Relaxed structures from a DFT study of a Si dangling bond (backed by three Si) near the interface of Al2O3/SiO2 on Si(001)

They can include metastable forms and reference structures, such as a clean host or a free molecule. Learned potentials proposed many of the starting structures, and made any amorphous part.

A periodic cell (Al84H8O238Si236), relaxed in HSE06:
566
Lattice="10.8885 10.8885 0 -10.8885 10.8885 0 -0.3053 0.1939 35.7492" pbc="T T T"
Si -3.797 7.08 0.099
Si -3.797 17.968 0.099
Si 1.056 6.565 0.288
Si 1.056 17.453 0.288
Si -1.64 9.367 0.415
Si 9.249 9.367 0.415
Si -4.274 12.026 0.439
Si 6.615 12.026 0.439
Si -1.05 4.275 0.536
Si -1.05 15.163 0.536
Si -6.567 9.945 0.565
Si 4.322 9.945 0.565
Si -8.884 12.678 0.632
Si 2.004 12.678 0.632
Si -7.279 14.444 0.552
Si 3.609 14.444 0.552
Si -5.405 8.156 1.543
Si 5.483 8.156 1.543
Si 2.69 5.435 1.618
Si -2.717 5.522 1.612
Si 2.69 16.323 1.618
Si -2.717 16.411 1.612
Si 0.003 8.203 1.653
Si -5.442 13.607 1.747
Si 5.446 13.607 1.747
Si 0.003 19.091 1.653
Si 0.156 2.721 1.772
Si -2.737 10.89 1.789
Si 8.151 10.89 1.789
Si 0.156 13.609 1.772
Si -8.018 11.026 2.025
Si 2.87 11.026 2.025
Si -6.778 6.811 2.93
Si 4.11 6.811 2.93
Si -1.298 1.374 3.048
Si -4.055 4.147 2.997
Si -1.298 12.262 3.048
Si -4.055 15.036 2.997
Si 1.413 4.143 3.145
Si -1.356 6.849 3.052
Si -9.509 9.547 3.062
Si -4.099 9.492 3.076
Si 1.379 9.547 3.062
Si 6.789 9.492 3.076
Si 1.413 15.032 3.145
Si -1.356 17.738 3.052
Si -6.656 12.342 3.321
Si 4.233 12.342 3.321
Si -2.675 2.768 4.369
Si -5.426 5.488 4.371
Si -0.003 5.482 4.44
Si -8.117 8.165 4.368
Si -2.7 8.192 4.436
Si 2.772 8.164 4.368
Si -10.861 10.908 4.435
Si 0.028 10.908 4.435
Si -2.675 13.657 4.369
Si -5.426 16.376 4.371
Si -0.003 16.37 4.44
Si -2.7 19.08 4.436
Si -5.357 10.859 4.529
Si 5.532 10.859 4.529
Si -8.106 13.709 4.531
Si 2.783 13.709 4.531
Si -1.344 4.103 5.792
Si -4.067 6.829 5.769
Si 1.402 6.831 5.761
Si -6.784 9.517 5.803
Si 4.105 9.517 5.803
Si -1.335 9.558 5.792
Si -9.495 12.285 5.792
Si -3.982 12.277 5.786
Si 1.393 12.285 5.792
Si 6.906 12.277 5.786
Si -1.344 14.992 5.792
Si -6.74 15.059 5.833
Si 4.148 15.059 5.833
Si -4.067 17.717 5.769
Si 1.402 17.719 5.761
Si -1.335 20.446 5.792
Si -2.705 5.477 7.137
Si 0.046 8.193 7.122
Si -8.138 10.912 7.137
Si 2.75 10.912 7.137
Si -5.372 13.637 7.122
Si 5.516 13.637 7.122
Si -2.705 16.365 7.137
Si 0.046 19.081 7.122
Si 0.037 2.752 7.162
Si 2.753 5.503 7.168
Si -5.41 8.175 7.166
Si 5.479 8.175 7.166
Si -2.659 10.926 7.173
Si 8.229 10.926 7.173
Si 0.037 13.64 7.162
Si 2.753 16.392 7.168
Si -1.301 1.38 8.53
Si -4.057 4.121 8.497
Si 1.403 4.125 8.526
Si -6.786 6.846 8.536
Si -1.316 6.836 8.487
Si 4.103 6.846 8.536
Si -9.488 9.543 8.489
Si 1.401 9.543 8.489
Si -4.036 9.553 8.514
Si 6.852 9.553 8.514
Si -6.751 12.28 8.469
Si -1.301 12.269 8.53
Si 4.138 12.28 8.469
Si -4.057 15.01 8.497
Si 1.403 15.013 8.526
Si -1.316 17.724 8.487
Si -2.674 2.78 9.826
Si -2.674 13.669 9.826
Si -5.439 5.46 9.867
Si 0.041 5.507 9.885
Si -8.145 8.207 9.889
Si -2.654 8.193 9.875
Si 2.743 8.207 9.889
Si -10.831 10.875 9.862
Si -5.438 10.898 9.851
Si 0.057 10.875 9.862
Si 5.451 10.898 9.851
Si -8.079 13.651 9.852
Si 2.81 13.651 9.852
Si -5.438 16.349 9.867
Si 0.041 16.395 9.885
Si -2.654 19.081 9.875
Si -9.423 12.233 11.144
Si 1.465 12.233 11.144
Si -4.066 12.309 11.119
Si 6.822 12.309 11.119
Si -1.332 4.132 11.206
Si -4.064 6.825 11.183
Si -1.332 15.02 11.206
Si -4.064 17.713 11.183
Si 1.397 6.871 11.286
Si -6.788 9.541 11.259
Si -1.257 9.508 11.271
Si 4.1 9.541 11.259
Si -6.784 15.032 11.289
Si 4.104 15.032 11.289
Si 1.396 17.759 11.286
Si -1.257 20.397 11.271
Si 0.127 2.74 12.417
Si -2.68 10.97 12.417
Si 8.208 10.97 12.417
Si 0.127 13.629 12.417
Si -2.737 5.482 12.562
Si -5.417 8.143 12.581
Si 5.472 8.143 12.581
Si -8.153 10.907 12.616
Si 2.735 10.907 12.616
Si -5.367 13.635 12.554
Si 5.521 13.635 12.554
Si -2.737 16.371 12.562
Si 2.727 5.523 12.688
Si 2.727 16.412 12.688
Si 0.088 8.176 12.767
Si 0.088 19.064 12.767
Si -1.279 1.437 13.702
Si -4.024 9.622 13.746
Si 6.864 9.622 13.746
Si -1.279 12.325 13.702
Si 1.293 4.085 13.933
Si -6.765 12.305 13.874
Si 4.124 12.305 13.874
Si 1.293 14.973 13.933
Si -4.019 4.076 13.964
Si -1.385 6.728 14.015
Si -4.019 14.964 13.964
Si -1.385 17.616 14.015
Si -6.726 6.831 14.1
Si 4.163 6.831 14.1
Si -9.429 9.623 14.169
Si 1.46 9.623 14.169
Si -2.22 3.057 15.084
Si -2.502 8.506 15.091
Si -5.48 10.813 15.11
Si 5.409 10.813 15.11
Si -2.22 13.945 15.084
Si -2.502 19.395 15.091
Si -0.548 4.856 15.21
Si -0.324 10.827 15.224
Si 10.565 10.827 15.224
Si -7.965 13.84 15.176
Si 2.923 13.84 15.176
Si -0.548 15.744 15.21
Si -5.635 15.993 15.343
Si 5.253 15.993 15.343
Si -7.691 8.548 15.432
Si 3.197 8.548 15.432
O -1.277 9.522 15.376
O -1.277 20.411 15.376
O -6.503 9.637 15.603
O 4.386 9.637 15.603
O -6.861 14.958 15.599
O 4.028 14.958 15.599
H -4.832 11.419 16.298
H 6.057 11.42 16.298
O -2.593 13.113 16.468
O 8.295 13.113 16.468
H -0.158 5.171 16.612
O -3.167 8.34 16.582
O 7.721 8.34 16.582
O -8.553 13.257 16.583
O 2.335 13.257 16.583
H -0.158 16.059 16.612
O -0.453 0.657 16.695
O -0.453 11.545 16.695
O -5.088 5.363 16.851
O -5.087 16.251 16.851
O -7.972 8.179 17.021
O 2.917 8.179 17.021
Si -1.7 12.225 17.504
Si 9.188 12.225 17.504
Si -2.802 7.826 18.043
Si -2.802 18.715 18.043
O -3.005 6.245 18.059
O -3.005 17.134 18.059
O -7.053 10.406 18.239
O 3.835 10.406 18.239
Si -8.307 13.27 18.168
Si 2.581 13.27 18.168
Si -4.382 5.42 18.29
O -2.569 11.171 18.349
O 8.32 11.171 18.349
Si -4.382 16.309 18.29
Si -7.634 8.905 18.425
Si 3.255 8.905 18.425
O -1.071 2.433 18.514
O -6.738 12.895 18.539
O 4.15 12.895 18.539
O -1.071 13.321 18.514
O -1.311 8.062 18.625
O -1.311 18.951 18.625
O 2.311 3.834 18.852
O -9.257 12.182 18.883
O 1.631 12.182 18.883
O 2.311 14.722 18.852
O -3.948 4.021 18.972
O -3.948 14.909 18.972
O -3.804 8.653 19.137
O 7.084 8.653 19.137
O -9.047 9.035 19.231
O 1.842 9.035 19.231
Si -6.559 11.491 19.311
Si 4.329 11.491 19.311
O -5.205 6.156 19.421
O 5.684 6.156 19.421
O -6.684 8.257 19.505
O 4.205 8.257 19.505
Al -3.284 10.362 19.688
Al 7.605 10.362 19.688
O -5.054 11.126 19.889
O 5.835 11.126 19.889
Si -0.94 2.717 20.07
Al -5.154 7.738 20.052
Al 5.734 7.737 20.052
Si -0.94 13.605 20.07
O 0.1 3.913 20.283
Si 1.715 4.033 20.349
Si -1.212 8.024 20.253
O 0.1 14.801 20.283
Si 1.715 14.921 20.349
Si -1.212 18.912 20.253
Si -3.817 3.8 20.568
O -1.716 9.55 20.619
O 9.172 9.55 20.619
Al -9.35 11.912 20.577
Al 1.539 11.912 20.577
Si -3.817 14.689 20.568
O -7.399 11.592 20.745
O 3.489 11.592 20.745
O -0.343 1.33 20.818
O -2.349 3.093 20.751
Si 1.561 8.777 20.771
O -0.343 12.219 20.818
O -2.349 13.981 20.751
Si 1.561 19.665 20.771
O -1.966 6.803 20.898
O 0.26 7.888 20.863
O -1.966 17.691 20.898
O 0.26 18.777 20.863
O 2.156 5.417 20.956
O -4.983 13.703 21.039
O 5.906 13.703 21.039
O 2.156 16.305 20.956
O 2.144 2.668 21.243
O 2.144 13.556 21.243
O -3.091 11.354 21.29
O 7.798 11.353 21.29
Al -4.649 12.069 21.413
Al 6.239 12.069 21.413
O -9.504 10.271 21.491
O 1.384 10.271 21.491
O -3.731 5.041 21.639
Al -1.403 10.978 21.645
Al 9.485 10.978 21.645
O -3.731 15.929 21.639
O -4.851 8.02 21.731
O 6.037 8.019 21.731
O 2.529 8.151 21.926
O 2.529 19.04 21.926
Al -2.086 5.625 22.157
Al 2.855 6.385 22.175
Al -7.342 12.81 22.233
Al 3.547 12.81 22.233
Al -2.086 16.514 22.157
Al 2.855 17.273 22.175
O 4.476 5.827 22.514
O 4.476 16.715 22.514
O -5.744 12.039 22.785
O 5.144 12.039 22.785
O -1.031 4.524 22.899
O -1.031 15.412 22.899
Al -4.627 5.942 23.058
Al -8.543 9.924 23.058
Al 2.346 9.924 23.058
Al -4.627 16.83 23.058
Al -5.322 8.632 23.244
Al 5.566 8.632 23.244
O -0.894 10.881 23.25
O 9.995 10.881 23.25
O -8.296 11.71 23.376
O 2.593 11.71 23.376
O -6.85 9.536 23.535
O 4.039 9.536 23.535
O -7.537 14.048 23.546
O 3.352 14.048 23.546
O -2.825 6.434 23.555
O -2.825 17.323 23.555
O 2.327 5.83 23.782
O 2.327 16.719 23.782
Al 4.006 4.763 23.932
Al 4.006 15.652 23.932
O -4.495 9.995 24.095
O 6.393 9.995 24.095
O -5.015 15.423 24.073
O 5.873 15.423 24.073
Al -5.965 10.998 24.167
Al 4.924 10.998 24.167
O 0.5 2.466 24.252
O -5.086 7.274 24.288
O 5.802 7.274 24.288
O 0.5 13.354 24.252
Al -0.773 3.743 24.381
Al -0.773 14.632 24.381
Al -0.707 1.158 24.486
O -0.149 7.53 24.471
Al -0.706 12.047 24.486
Al -8.686 13.076 24.519
Al 2.202 13.076 24.519
O -0.149 18.418 24.471
O -9.224 9.423 24.615
O 1.665 9.423 24.615
Al 1.036 6.282 24.846
Al -1.881 7.205 24.795
Al 1.036 17.171 24.846
Al -1.881 18.094 24.795
O -1.927 2.364 24.906
O -1.927 13.253 24.906
O -2.052 8.944 25.03
O -2.052 19.833 25.03
Al -0.139 9.265 25.233
Al -0.139 20.153 25.233
O -0.06 4.972 25.424
O -0.06 15.86 25.424
Al -3.56 9.626 25.547
Al 7.328 9.626 25.547
O 4.095 4.714 25.71
Al -7.748 9.392 25.676
Al 3.141 9.392 25.676
O -11.002 11.045 25.732
O -6.73 10.952 25.748
O -0.113 11.045 25.732
O 4.159 10.952 25.748
O 4.095 15.603 25.71
Al -4.96 15.139 25.807
Al 5.929 15.139 25.807
O -7.126 7.772 25.924
O 3.763 7.772 25.924
Al -5.484 7.202 26.014
Al 5.405 7.202 26.014
O -5.108 13.205 25.984
O 5.781 13.205 25.984
Al -3.253 13.02 26.22
Al 7.635 13.02 26.22
O -8.223 13.069 26.223
O 2.666 13.069 26.223
O -3.185 11.127 26.318
O 7.703 11.127 26.318
O -3.283 3.93 26.387
O -3.283 14.818 26.387
O 1.494 6.556 26.532
O -2.037 6.75 26.52
O 1.494 17.444 26.532
O -2.037 17.638 26.52
O -4.645 8.67 26.629
O 6.243 8.67 26.629
O -4.601 5.853 26.72
O -4.601 16.742 26.72
Al -6.564 12.605 26.83
Al 4.324 12.605 26.83
O -0.15 9.069 27.041
O -0.15 19.957 27.041
Al 0.278 5.353 27.209
Al 0.278 16.242 27.209
Al 3.324 4.696 27.255
Al -2.906 5.388 27.323
O -8.392 9.212 27.331
O 2.497 9.212 27.331
Al 3.324 15.585 27.255
Al -2.906 16.276 27.323
Al 2.635 7.448 27.544
Al -10.713 10.992 27.47
Al 0.175 10.992 27.47
Al 2.635 18.336 27.544
O 1.645 4.224 27.562
O 1.645 15.112 27.562
O -0.059 2.07 27.707
Al -1.288 7.933 27.727
O -0.058 12.958 27.707
Al -1.288 18.822 27.727
O -1.235 4.519 27.824
O -1.235 15.407 27.824
Al 1.662 2.416 27.877
Al 1.662 13.305 27.877
O 3.903 6.203 27.966
O -2.775 12.796 27.963
O 8.113 12.796 27.963
O -6.711 14.205 27.999
O 4.178 14.205 27.998
O 3.903 17.092 27.966
Al -2.76 10.965 28.067
Al 8.129 10.965 28.067
O -9.12 11.469 28.071
O 1.768 11.469 28.071
O -2.702 8.91 28.239
O 8.187 8.91 28.24
Al -1.419 2.865 28.435
Al -4.481 8.763 28.433
Al 6.407 8.763 28.434
O -6.525 11.593 28.409
O 4.364 11.593 28.409
Al -1.419 13.753 28.435
O -0.319 6.624 28.487
Al -7.854 10.359 28.502
Al 3.034 10.359 28.502
O -0.319 17.512 28.487
O -1.103 10.845 28.717
O 9.786 10.845 28.717
O -6.245 9.03 28.887
O 4.644 9.03 28.887
O -4.216 10.718 29
O 6.672 10.718 29
O -2.803 5.757 29.336
O -2.803 16.646 29.336
O -4.844 7.138 29.427
O 6.045 7.138 29.427
O 2.321 7.24 29.415
O 2.321 18.129 29.415
O 2.259 2.729 29.681
Al -0.984 5.304 29.663
Al -6.753 6.725 29.689
Al 4.136 6.725 29.689
Si -5.418 11.586 29.709
Si 5.471 11.586 29.709
O 2.259 13.618 29.681
Al -0.984 16.192 29.663
Al -6.852 14.152 29.772
Al 4.036 14.152 29.772
O -1.523 3.556 30.055
O -1.523 14.445 30.055
O 0.809 4.843 30.238
O -8.048 9.883 30.21
O 2.84 9.883 30.21
O -5.531 13.091 30.222
O 5.358 13.091 30.222
O 0.809 15.732 30.238
O 4.111 5.015 30.435
Si -0.928 10.756 30.364
Si 9.961 10.756 30.364
O 4.111 15.904 30.435
Si -3.771 6.475 30.465
Si -6.565 9.237 30.515
Si 4.323 9.237 30.515
Si -3.771 17.364 30.465
Al 1.234 6.699 30.733
O -1.2 9.22 30.718
O -10.316 11.065 30.701
O 0.572 11.065 30.701
Al 1.234 17.588 30.733
O -1.2 20.108 30.719
Si 1.386 3.446 30.936
O -5.736 10.553 30.943
O 5.153 10.553 30.943
O -1.946 11.817 30.929
O 8.942 11.817 30.929
Si 1.386 14.335 30.936
O -0.62 6.64 30.994
O -0.62 17.529 30.994
O -6.545 7.815 31.174
O 4.344 7.814 31.174
O -3.019 7.642 31.283
O -3.019 18.53 31.283
Al -1.445 2.508 31.48
Al -9.18 10.126 31.522
Al 1.709 10.126 31.522
Al -1.445 13.396 31.48
Si -1.472 7.909 31.582
Si -1.472 18.798 31.582
O 0.271 2.688 31.746
O -4.304 5.603 31.727
O 0.271 13.577 31.746
O -4.304 16.491 31.727
O 2.711 3.611 31.923
O 2.711 14.5 31.923
Si 3.386 5.087 31.988
O 2.242 6.152 32.029
O 1.196 8.445 31.954
Si 3.386 15.976 31.988
O 2.242 17.04 32.029
O 1.196 19.333 31.954
O -2.568 2.865 32.684
O -8.287 10.942 32.731
O 2.602 10.942 32.731
O -2.568 13.754 32.684
O 4.465 5.316 33.129
O -1.057 8.052 33.138
O 4.465 16.205 33.129
O -1.057 18.941 33.138
Si -4.836 5.553 33.294
Si -4.836 16.441 33.294
Si 0.514 8.37 33.465
Si 0.514 19.258 33.465
O -4.263 4.275 34.048
O 0.641 9.886 34.003
O -4.263 15.163 34.048
O 0.641 20.775 34.003
Si -3.147 3.114 34.117
Si -3.147 14.002 34.117
Si -8.878 10.775 34.198
Si 2.01 10.775 34.198
O -4.564 6.784 34.329
O -4.564 17.672 34.329
O 1.136 7.359 34.55
O 1.136 18.247 34.55
O -3.869 12.738 34.821
O 7.02 12.738 34.821
O -9.315 12.163 34.893
O 1.573 12.163 34.893
H -7.241 14.864 34.881
H 3.648 14.864 34.881
H -1.423 10.302 35.003
H 9.466 10.302 35.003
O -1.937 3.609 35.056
O -7.876 9.836 35.065
O 3.013 9.836 35.065
O -1.937 14.497 35.056
O -3.006 8.445 35.578
O 7.882 8.445 35.578
O -0.339 5.597 35.678
O -5.719 11.141 35.726
O 5.17 11.142 35.726
O -0.339 16.485 35.678
